Relaxed crystal structures

Pt3CuAs8 (R-3), relaxed in r2SCAN:
{"group": "R-3", "cell": {"a": 8.475, "c": 10.437}, "sites": [["Pt", "9d", 0.5, 0, 0.5], ["Cu", "3b", 0, 0, 0.5], ["As", "6c", 0, 0, 0.1155], ["As", "18f", 0.0111, 0.2542, 0.3733]]}

Pt3CuAl8 (Pm-3m), relaxed in r2SCAN:
{"group": "Pm-3m", "cell": {"a": 5.866}, "sites": [["Cu", "1a", 0, 0, 0], ["Pt", "3c", 0, 0.5, 0.5], ["Al", "8g", 0.2468, 0.2468, 0.2468]]}

Pt3CuGa8 (Pm-3m), relaxed in r2SCAN:
{"group": "Pm-3m", "cell": {"a": 5.884}, "sites": [["Cu", "1a", 0, 0, 0], ["Pt", "3c", 0, 0.5, 0.5], ["Ga", "8g", 0.2446, 0.2446, 0.2446]]}

PtCu3Al8 (Pm-3m), relaxed in r2SCAN:
{"group": "Pm-3m", "cell": {"a": 5.782}, "sites": [["Pt", "1a", 0, 0, 0], ["Cu", "3c", 0, 0.5, 0.5], ["Al", "8g", 0.2531, 0.2531, 0.2531]]}

Pt4CuAl7 (P-43m), relaxed in r2SCAN:
{"group": "P-43m", "cell": {"a": 5.881}, "sites": [["Cu", "1a", 0, 0, 0], ["Al", "1b", 0.5, 0.5, 0.5], ["Al", "3c", 0, 0.5, 0.5], ["Al", "3d", 0.5, 0, 0], ["Pt", "4e", 0.2527, 0.2527, 0.2527]]}

Pt3CuAl8 (P4/mmm), relaxed in r2SCAN:
{"group": "P4/mmm", "cell": {"a": 4.141, "c": 11.777}, "sites": [["Cu", "1a", 0, 0, 0], ["Pt", "1b", 0, 0, 0.5], ["Pt", "2h", 0.5, 0.5, 0.2459], ["Al", "4i", 0, 0.5, 0.1204], ["Al", "4i", 0, 0.5, 0.3732]]}

Pt3CuAl8 (I4/mmm), relaxed in LDA:
{"group": "I4/mmm", "cell": {"a": 5.81, "c": 11.643}, "sites": [["Cu", "2a", 0, 0, 0], ["Pt", "2b", 0, 0, 0.5], ["Pt", "4d", 0, 0.5, 0.25], ["Al", "16m", 0.247, 0.247, 0.1235]]}

PtCu3Ga8 (P4/mmm), relaxed in LDA:
{"group": "P4/mmm", "cell": {"a": 5.626, "c": 5.665}, "sites": [["Pt", "1a", 0, 0, 0], ["Cu", "1c", 0.5, 0.5, 0], ["Cu", "2f", 0, 0.5, 0], ["Ga", "8r", 0.2548, 0.2548, 0.2842]]}

Pt3CuAl8 (R-3m), relaxed in LDA:
{"group": "R-3m", "cell": {"a": 4.109, "c": 40.315}, "sites": [["Cu", "3a", 0, 0, 0], ["Pt", "3b", 0, 0, 0.5], ["Pt", "6c", 0, 0, 0.2512], ["Al", "6c", 0, 0, 0.061], ["Al", "6c", 0, 0, 0.1882], ["Al", "6c", 0, 0, 0.3141], ["Al", "6c", 0, 0, 0.4371]]}

Pt3CuAl8 (I4/mmm), relaxed in r2SCAN:
{"group": "I4/mmm", "cell": {"a": 5.864, "c": 11.753}, "sites": [["Cu", "2a", 0, 0, 0], ["Pt", "2b", 0, 0, 0.5], ["Pt", "4d", 0, 0.5, 0.25], ["Al", "16m", 0.2476, 0.2476, 0.1237]]}
